Relaxed structures from a DFT study of the Si vacancy at the Frank partial of interstitial type in Si (Fd-3m)

They can include metastable forms and reference structures, such as a clean host or a free molecule. Learned potentials proposed many of the starting structures, and made any amorphous part.

The defect in the dipole's cell (Si623), relaxed in r2SCAN:
623
Lattice="20.0514 -20.3168 -0.0005 20.2121 20.3168 -0.0013 0 0 15.3992" pbc="T T T"
Si 25.359 -12.381 0.016
Si 25.38 -10.034 0.05
Si 18.651 -9.759 0.016
Si 14.115 -9.172 0.004
Si 20.902 -9.003 0.034
Si 14.137 -6.778 0.041
Si 32.27 -3.761 0.036
Si 32.506 -1.423 0
Si 25.564 6.786 0.026
Si 18.796 9.021 0.035
Si 21.045 9.771 0.013
Si 14.331 12.408 0.023
Si 27.664 -9.497 0.09
Si 27.669 -7.108 0.1
Si 20.937 -6.649 0.068
Si 29.927 -6.509 0.102
Si 23.221 -5.952 0.084
Si 16.371 -5.9 0.062
Si 29.963 -4.095 0.129
Si 23.283 -3.574 0.113
Si 16.388 -3.519 0.11
Si 25.583 -2.858 0.13
Si 11.801 -2.815 0.118
Si 18.668 -2.737 0.115
Si 21.042 2.751 0.11
Si 27.906 2.86 0.102
Si 23.32 3.532 0.094
Si 16.45 3.605 0.129
Si 23.329 5.912 0.052
Si 16.492 5.982 0.092
Si 9.774 6.566 0.125
Si 18.772 6.67 0.069
Si 12.037 7.148 0.111
Si 12.034 9.532 0.092
Si 14.318 10.063 0.054
Si 18.724 -0.365 0.177
Si 25.676 -0.441 0.2
Si 21.004 0.379 0.168
Si 14.163 2.896 0.16
Si 9.754 4.168 0.173
Si 27.995 0.373 0.311
Si 14.175 0.473 0.272
Si 11.912 -0.296 0.424
Si 31.612 1.156 1.429
Si 8.294 -1.339 1.478
Si 6.006 -1.136 1.606
Si 5.945 1.126 1.662
Si 33.854 1.152 1.746
Si 3.836 1.957 1.747
Si 37.781 1.979 1.739
Si 22.075 18.351 1.742
Si 19.722 -19.144 1.758
Si 17.548 -15.996 1.845
Si 6.386 -4.77 1.841
Si 8.504 -3.636 1.84
Si 35.926 -1.989 1.8
Si 33.852 -1.102 1.826
Si 31.22 3.495 1.787
Si 33.289 4.738 1.841
Si 22.128 16.009 1.841
Si 19.924 19.16 1.767
Si 24.112 -16.059 1.874
Si 19.745 -15.204 1.862
Si 13.076 -13.242 1.869
Si 26.44 -13.246 1.941
Si 19.75 -12.871 1.899
Si 15.258 -12.246 1.89
Si 21.986 -12.141 1.919
Si 15.273 -9.884 1.924
Si 10.808 -9.581 1.89
Si 17.502 -9.02 1.944
Si 10.856 -7.201 1.887
Si 33.343 -4.726 1.915
Si 35.644 -4.274 1.892
Si 6.357 4.743 1.899
Si 28.841 7.202 1.877
Si 22.193 9.032 1.939
Si 28.888 9.582 1.886
Si 24.422 9.888 1.917
Si 17.703 12.155 1.921
Si 24.431 12.245 1.885
Si 19.938 12.883 1.9
Si 26.615 13.22 1.864
Si 13.253 13.265 1.949
Si 19.936 15.214 1.863
Si 28.74 -10.429 2.019
Si 22.013 -9.804 1.956
Si 24.289 -9.173 1.976
Si 30.999 -7.47 2.017
Si 24.318 -6.808 2.007
Si 17.525 -6.656 1.981
Si 26.598 -6.185 2.029
Si 12.979 -6.036 1.968
Si 19.791 -5.877 1.996
Si 12.97 -3.598 2.031
Si 19.831 -3.512 2.032
Si 22.126 -2.779 2.04
Si 15.231 -2.737 2.042
Si 24.479 2.755 2.024
Si 19.885 3.53 2.031
Si 26.729 3.62 2.016
Si 19.915 5.894 1.995
Si 26.716 6.051 1.958
Si 13.103 6.21 2.039
Si 22.177 6.67 1.974
Si 15.384 6.83 2.013
Si 8.692 7.506 2.034
Si 15.406 9.194 1.981
Si 17.682 9.819 1.957
Si 10.952 10.462 2.016
Si 26.649 -3.777 2.057
Si 28.926 -3.124 2.097
Si 22.184 -0.404 2.077
Si 17.577 0.422 2.108
Si 24.477 0.357 2.1
Si 17.596 2.799 2.055
Si 10.787 3.158 2.133
Si 13.066 3.802 2.075
Si 15.309 -0.341 2.167
Si 28.88 -0.68 2.366
Si 10.869 0.718 2.426
Si 8.815 -0.067 3.342
Si 30.92 0.046 3.322
Si 5.027 -1.927 3.553
Si 7.136 1.596 3.588
Si 20.743 -18.343 3.692
Si 32.567 -1.604 3.681
Si 2.87 -1.158 3.66
Si 36.874 -1.144 3.725
Si 2.831 1.156 3.671
Si 36.87 1.168 3.701
Si 34.746 1.981 3.677
Si 29.996 4.106 3.736
Si 18.954 18.35 3.718
Si 20.822 -16 3.784
Si 23.04 -15.262 3.802
Si 16.47 -15.216 3.779
Si 16.436 -12.898 3.814
Si 23.075 -12.948 3.842
Si 18.647 -12.093 3.83
Si 11.958 -10.245 3.812
Si 9.708 -6.544 3.802
Si 5.182 -4.218 3.758
Si 9.727 -4.152 3.788
Si 32.268 -3.888 3.841
Si 7.437 3.882 3.821
Si 34.513 4.26 3.772
Si 30.003 6.514 3.77
Si 32.123 7.704 3.791
Si 25.577 9.182 3.846
Si 27.741 10.245 3.81
Si 21.05 12.112 3.827
Si 27.785 12.61 3.794
Si 23.262 12.921 3.807
Si 23.226 15.242 3.77
Si 16.657 15.259 3.821
Si 18.869 16.008 3.791
Si 25.355 -12.388 3.866
Si 25.373 -10.044 3.9
Si 18.653 -9.753 3.866
Si 27.657 -9.513 3.941
Si 14.117 -9.172 3.851
Si 20.901 -9.004 3.884
Si 14.138 -6.777 3.888
Si 20.929 -6.653 3.919
Si 23.208 -5.964 3.935
Si 16.373 -5.9 3.91
Si 27.901 2.821 3.941
Si 23.316 3.532 3.942
Si 23.327 5.913 3.901
Si 16.492 5.981 3.94
Si 18.771 6.67 3.918
Si 25.559 6.791 3.878
Si 18.796 9.021 3.884
Si 12.034 9.533 3.939
Si 21.044 9.771 3.862
Si 14.32 10.058 3.906
Si 14.337 12.401 3.875
Si 16.619 12.949 3.852
Si 27.657 -7.13 3.951
Si 29.92 -6.545 3.961
Si 29.948 -4.147 3.994
Si 23.256 -3.588 3.967
Si 16.39 -3.518 3.957
Si 25.543 -2.879 3.987
Si 11.801 -2.816 3.967
Si 18.671 -2.736 3.961
Si 18.732 -0.364 4.016
Si 21.018 0.379 3.999
Si 21.04 2.752 3.958
Si 14.162 2.895 4.008
Si 16.45 3.605 3.977
Si 9.751 4.166 4.023
Si 9.772 6.565 3.974
Si 12.036 7.148 3.959
Si 25.543 -0.457 4.084
Si 14.175 0.472 4.12
Si 27.799 0.311 4.207
Si 11.913 -0.297 4.272
Si 8.286 -1.34 5.329
Si 31.421 1.348 5.29
Si 5.995 -1.137 5.462
Si 5.93 1.125 5.519
Si 33.697 1.149 5.517
Si 19.773 -19.147 5.638
Si 35.858 -1.953 5.638
Si 33.755 -1.112 5.6
Si 3.814 1.953 5.61
Si 37.849 1.984 5.635
Si 22.095 18.348 5.605
Si 19.952 19.16 5.641
Si 24.106 -16.063 5.727
Si 17.558 -15.992 5.702
Si 19.752 -15.201 5.716
Si 13.077 -13.207 5.722
Si 15.262 -12.232 5.742
Si 10.811 -9.585 5.736
Si 10.859 -7.203 5.734
Si 6.384 -4.77 5.694
Si 35.632 -4.253 5.737
Si 8.502 -3.637 5.691
Si 31.192 3.639 5.669
Si 6.353 4.74 5.75
Si 33.301 4.786 5.702
Si 28.849 7.185 5.709
Si 28.893 9.572 5.724
Si 24.428 12.249 5.737
Si 26.614 13.22 5.716
Si 19.942 15.213 5.718
Si 22.136 16.006 5.695
Si 26.436 -13.251 5.792
Si 19.753 -12.87 5.753
Si 21.987 -12.142 5.771
Si 15.273 -9.876 5.776
Si 22.01 -9.807 5.807
Si 24.285 -9.179 5.827
Si 17.502 -9.018 5.795
Si 17.521 -6.656 5.833
Si 12.981 -6.037 5.817
Si 19.784 -5.88 5.847
Si 33.338 -4.742 5.766
Si 19.913 5.894 5.845
Si 26.718 6.043 5.8
Si 22.174 6.671 5.822
Si 22.192 9.033 5.79
Si 15.408 9.189 5.832
Si 17.684 9.814 5.81
Si 24.419 9.893 5.767
Si 17.708 12.148 5.778
Si 19.941 12.882 5.753
Si 13.254 13.252 5.802
Si 28.737 -10.437 5.87
Si 30.999 -7.489 5.874
Si 24.309 -6.816 5.857
Si 26.589 -6.198 5.879
Si 26.629 -3.791 5.905
Si 12.972 -3.598 5.88
Si 19.819 -3.516 5.884
Si 22.107 -2.785 5.894
Si 15.234 -2.737 5.89
Si 22.132 -0.409 5.943
Si 17.594 2.8 5.903
Si 24.468 2.751 5.872
Si 19.881 3.53 5.879
Si 26.728 3.608 5.852
Si 13.067 3.802 5.924
Si 13.104 6.211 5.888
Si 15.385 6.826 5.864
Si 8.689 7.499 5.885
Si 10.952 10.448 5.869
Si 28.907 -3.148 5.95
Si 15.311 -0.341 6.013
Si 17.581 0.422 5.951
Si 24.396 0.354 5.978
Si 10.788 3.157 5.982
Si 28.816 -0.709 6.209
Si 10.874 0.717 6.274
Si 30.863 0.07 7.133
Si 8.822 -0.068 7.187
Si 5.023 -1.927 7.415
Si 7.146 1.596 7.431
Si 32.526 -1.586 7.496
Si 2.866 -1.159 7.531
Si 2.824 1.155 7.549
Si 36.807 1.17 7.53
Si 34.659 1.945 7.463
Si 20.733 -18.345 7.588
Si 20.818 -16.001 7.643
Si 16.461 -15.228 7.633
Si 5.181 -4.218 7.612
Si 9.73 -4.155 7.636
Si 36.843 -1.142 7.562
Si 29.959 4.161 7.612
Si 34.504 4.236 7.62
Si 29.986 6.55 7.637
Si 32.118 7.717 7.648
Si 27.789 12.601 7.64
Si 23.224 15.243 7.628
Si 18.864 16.011 7.638
Si 18.927 18.354 7.566
Si 23.038 -15.264 7.656
Si 16.428 -12.907 7.665
Si 23.072 -12.949 7.695
Si 25.352 -12.392 7.718
Si 18.64 -12.099 7.681
Si 11.954 -10.236 7.667
Si 18.648 -9.758 7.718
Si 14.116 -9.168 7.704
Si 20.896 -9.009 7.735
Si 14.136 -6.776 7.741
Si 9.71 -6.548 7.651
Si 32.249 -3.878 7.677
Si 7.439 3.882 7.67
Si 23.325 5.915 7.748
Si 25.559 6.792 7.719
Si 18.796 9.02 7.739
Si 25.579 9.181 7.691
Si 21.044 9.771 7.715
Si 27.747 10.232 7.655
Si 21.049 12.112 7.683
Si 14.338 12.394 7.726
Si 23.262 12.921 7.662
Si 16.616 12.956 7.699
Si 16.65 15.269 7.662
Si 25.369 -10.048 7.751
Si 27.654 -9.518 7.792
Si 27.652 -7.136 7.802
Si 20.923 -6.658 7.77
Si 29.916 -6.556 7.811
Si 23.201 -5.97 7.785
Si 16.371 -5.9 7.762
Si 29.933 -4.16 7.845
Si 23.246 -3.594 7.818
Si 16.387 -3.519 7.81
Si 25.531 -2.885 7.837
Si 11.803 -2.816 7.816
Si 18.666 -2.738 7.815
Si 21.031 2.752 7.806
Si 27.886 2.826 7.786
Si 23.306 3.535 7.787
Si 16.451 3.605 7.829
Si 16.492 5.983 7.793
Si 9.773 6.564 7.825
Si 18.772 6.669 7.771
Si 12.037 7.146 7.81
Si 12.035 9.528 7.792
Si 14.321 10.053 7.756
Si 25.512 -0.462 7.929
Si 18.712 -0.365 7.873
Si 20.985 0.379 7.861
Si 14.164 2.896 7.858
Si 9.753 4.165 7.873
Si 27.767 0.304 8.048
Si 14.18 0.473 7.969
Si 11.918 -0.296 8.121
Si 31.383 1.356 9.098
Si 8.301 -1.341 9.176
Si 6.013 -1.137 9.31
Si 33.718 -1.107 9.433
Si 5.955 1.125 9.367
Si 33.657 1.153 9.354
Si 19.681 -19.145 9.504
Si 6.39 -4.774 9.542
Si 8.507 -3.638 9.539
Si 35.827 -1.944 9.482
Si 3.847 1.957 9.458
Si 37.725 1.97 9.509
Si 31.18 3.64 9.513
Si 22.124 16.01 9.547
Si 22.058 18.353 9.465
Si 19.901 19.16 9.502
Si 24.113 -16.059 9.577
Si 17.536 -16.003 9.56
Si 19.736 -15.209 9.571
Si 13.075 -13.215 9.57
Si 26.44 -13.248 9.643
Si 19.742 -12.877 9.605
Si 15.258 -12.237 9.593
Si 21.979 -12.147 9.622
Si 15.272 -9.879 9.627
Si 10.808 -9.583 9.593
Si 17.5 -9.02 9.646
Si 10.857 -7.202 9.588
Si 33.338 -4.738 9.597
Si 35.628 -4.246 9.58
Si 6.358 4.743 9.6
Si 33.295 4.776 9.551
Si 26.71 6.054 9.646
Si 28.841 7.196 9.579
Si 22.195 9.03 9.64
Si 28.888 9.578 9.586
Si 24.424 9.887 9.617
Si 17.7 12.158 9.63
Si 24.432 12.244 9.586
Si 19.935 12.886 9.605
Si 26.619 13.214 9.563
Si 13.252 13.256 9.646
Si 19.931 15.218 9.571
Si 28.738 -10.434 9.721
Si 22.005 -9.811 9.658
Si 24.281 -9.183 9.678
Si 30.999 -7.486 9.725
Si 24.305 -6.82 9.708
Si 17.521 -6.657 9.684
Si 26.583 -6.203 9.729
Si 12.979 -6.037 9.669
Si 19.784 -5.881 9.699
Si 12.97 -3.598 9.732
Si 19.82 -3.517 9.737
Si 22.109 -2.785 9.748
Si 15.232 -2.737 9.743
Si 24.455 2.755 9.716
Si 19.884 3.529 9.733
Si 26.706 3.624 9.689
Si 19.915 5.892 9.697
Si 13.105 6.211 9.739
Si 22.178 6.669 9.674
Si 15.385 6.832 9.717
Si 8.692 7.502 9.735
Si 15.405 9.197 9.688
Si 17.681 9.822 9.661
Si 10.953 10.451 9.72
Si 26.619 -3.799 9.753
Si 28.891 -3.156 9.794
Si 22.121 -0.408 9.792
Si 17.577 0.422 9.811
Si 24.379 0.36 9.822
Si 17.595 2.799 9.756
Si 10.79 3.158 9.832
Si 13.069 3.802 9.775
Si 15.309 -0.341 9.869
Si 28.778 -0.719 10.023
Si 10.879 0.718 10.124
Si 30.819 0.06 10.912
Si 8.828 -0.07 11.039
Si 5.033 -1.931 11.254
Si 32.481 -1.589 11.331
Si 7.156 1.596 11.285
Si 20.749 -18.343 11.401
Si 2.878 -1.159 11.364
Si 36.758 -1.141 11.439
Si 2.837 1.155 11.376
Si 36.661 1.17 11.427
Si 34.457 1.905 11.399
Si 18.865 18.363 11.432
Si 20.825 -16 11.487
Si 23.042 -15.26 11.504
Si 16.432 -15.246 11.488
Si 16.412 -12.922 11.519
Si 23.076 -12.945 11.543
Si 18.629 -12.107 11.533
Si 11.956 -10.244 11.519
Si 9.709 -6.546 11.503
Si 5.184 -4.221 11.457
Si 9.729 -4.154 11.488
Si 32.257 -3.882 11.511
Si 7.442 3.883 11.521
Si 29.953 4.129 11.463
Si 34.465 4.209 11.486
Si 29.997 6.531 11.493
Si 32.119 7.706 11.498
Si 25.58 9.178 11.545
Si 27.744 10.239 11.513
Si 21.05 12.111 11.528
Si 27.788 12.605 11.495
Si 23.263 12.919 11.508
Si 23.226 15.241 11.472
Si 16.632 15.283 11.518
Si 18.847 16.018 11.492
Si 25.356 -12.386 11.568
Si 25.375 -10.041 11.601
Si 18.645 -9.764 11.569
Si 27.658 -9.51 11.643
Si 14.115 -9.172 11.555
Si 20.895 -9.009 11.586
Si 14.136 -6.778 11.591
Si 20.926 -6.658 11.621
Si 23.207 -5.964 11.637
Si 16.371 -5.901 11.613
Si 27.863 2.834 11.607
Si 23.315 3.532 11.646
Si 23.328 5.913 11.603
Si 16.493 5.981 11.642
Si 18.773 6.669 11.619
Si 25.562 6.787 11.577
Si 18.797 9.019 11.585
Si 12.034 9.533 11.644
Si 21.045 9.77 11.563
Si 14.316 10.072 11.612
Si 14.326 12.421 11.587
Si 16.607 12.967 11.553
Si 27.659 -7.125 11.652
Si 29.919 -6.544 11.661
Si 29.948 -4.144 11.69
Si 23.257 -3.589 11.671
Si 16.387 -3.519 11.661
Si 25.545 -2.873 11.687
Si 11.802 -2.815 11.667
Si 18.668 -2.737 11.667
Si 18.721 -0.365 11.73
Si 21.001 0.379 11.724
Si 21.038 2.751 11.661
Si 14.164 2.895 11.71
Si 16.451 3.605 11.68
Si 9.755 4.168 11.723
Si 9.775 6.567 11.675
Si 12.039 7.149 11.661
Si 25.501 -0.457 11.763
Si 27.734 0.342 11.85
Si 14.178 0.473 11.822
Si 11.916 -0.296 11.974
Si 8.298 -1.341 13.027
Si 30.949 1.087 13.064
Si 6.009 -1.137 13.156
Si 5.948 1.125 13.212
Si 19.729 -19.147 13.314
Si 33.558 -1.1 13.341
Si 33.336 1.131 13.299
Si 3.838 1.957 13.299
Si 37.79 1.973 13.297
Si 22.079 18.347 13.294
Si 19.932 19.16 13.322
Si 24.114 -16.059 13.425
Si 17.551 -16.001 13.398
Si 19.747 -15.201 13.413
Si 15.234 -12.261 13.444
Si 10.809 -9.585 13.442
Si 10.857 -7.203 13.438
Si 6.387 -4.772 13.392
Si 35.605 -4.232 13.44
Si 8.505 -3.637 13.39
Si 35.716 -1.921 13.37
Si 31.072 3.485 13.385
Si 6.359 4.743 13.449
Si 33.227 4.703 13.406
Si 33.256 7.052 13.424
Si 28.85 7.191 13.429
Si 28.89 9.574 13.436
Si 24.431 12.245 13.436
Si 19.937 12.884 13.449
Si 26.615 13.219 13.415
Si 19.933 15.216 13.413
Si 22.129 16.006 13.391
Si 26.441 -13.247 13.491
Si 19.754 -12.868 13.451
Si 21.991 -12.132 13.47
Si 15.262 -9.895 13.476
Si 22.023 -9.792 13.506
Si 24.304 -9.153 13.527
Si 17.493 -9.027 13.496
Si 17.519 -6.662 13.533
Si 12.979 -6.037 13.519
Si 19.784 -5.882 13.549
Si 33.31 -4.681 13.484
Si 19.915 5.893 13.546
Si 26.721 6.044 13.502
Si 22.177 6.669 13.525
Si 22.194 9.031 13.49
Si 15.406 9.194 13.532
Si 17.683 9.818 13.507
Si 24.422 9.888 13.468
Si 17.703 12.153 13.471
Si 13.236 13.297 13.515
Si 28.739 -10.431 13.571
Si 30.994 -7.479 13.576
Si 24.344 -6.779 13.556
Si 26.635 -6.137 13.575
Si 26.72 -3.701 13.597
Si 12.97 -3.598 13.582
Si 19.823 -3.516 13.587
Si 29.028 -2.988 13.615
Si 22.115 -2.783 13.599
Si 15.231 -2.737 13.593
Si 17.596 2.799 13.606
Si 24.477 2.752 13.574
Si 19.885 3.53 13.584
Si 26.735 3.609 13.553
Si 13.068 3.802 13.625
Si 13.105 6.211 13.589
Si 15.385 6.83 13.564
Si 8.692 7.504 13.585
Si 10.953 10.456 13.57
Si 22.155 -0.406 13.655
Si 29.08 -0.404 13.731
Si 15.309 -0.341 13.719
Si 17.577 0.422 13.662
Si 24.432 0.355 13.694
Si 10.789 3.158 13.682
Si 10.875 0.719 13.974
Si 8.823 -0.068 14.888
Si 5.029 -1.928 15.102
Si 7.149 1.597 15.132
Si 34.589 1.908 15.124
Si 20.745 -18.341 15.242
Si 2.873 -1.158 15.208
Si 36.821 -1.142 15.244
Si 2.833 1.155 15.222
Si 36.763 1.169 15.195
Si 18.912 18.353 15.243
Si 20.826 -15.998 15.333
Si 16.446 -15.242 15.322
Si 5.181 -4.218 15.307
Si 9.728 -4.153 15.338
Si 29.969 4.145 15.346
Si 34.49 4.203 15.305
Si 27.787 12.606 15.343
Si 23.225 15.241 15.321
Si 18.857 16.01 15.334
Si 23.044 -15.258 15.351
Si 16.421 -12.918 15.359
Si 23.079 -12.942 15.391
Si 18.636 -12.102 15.377
Si 11.958 -10.242 15.368
Si 9.708 -6.545 15.352
Si 7.441 3.883 15.37
Si 29.998 6.538 15.351
Si 32.12 7.708 15.353
Si 25.58 9.178 15.394
Si 27.743 10.24 15.359
Si 21.049 12.112 15.377
Si 23.262 12.92 15.357
Si 16.612 12.956 15.392
Si 16.642 15.269 15.353
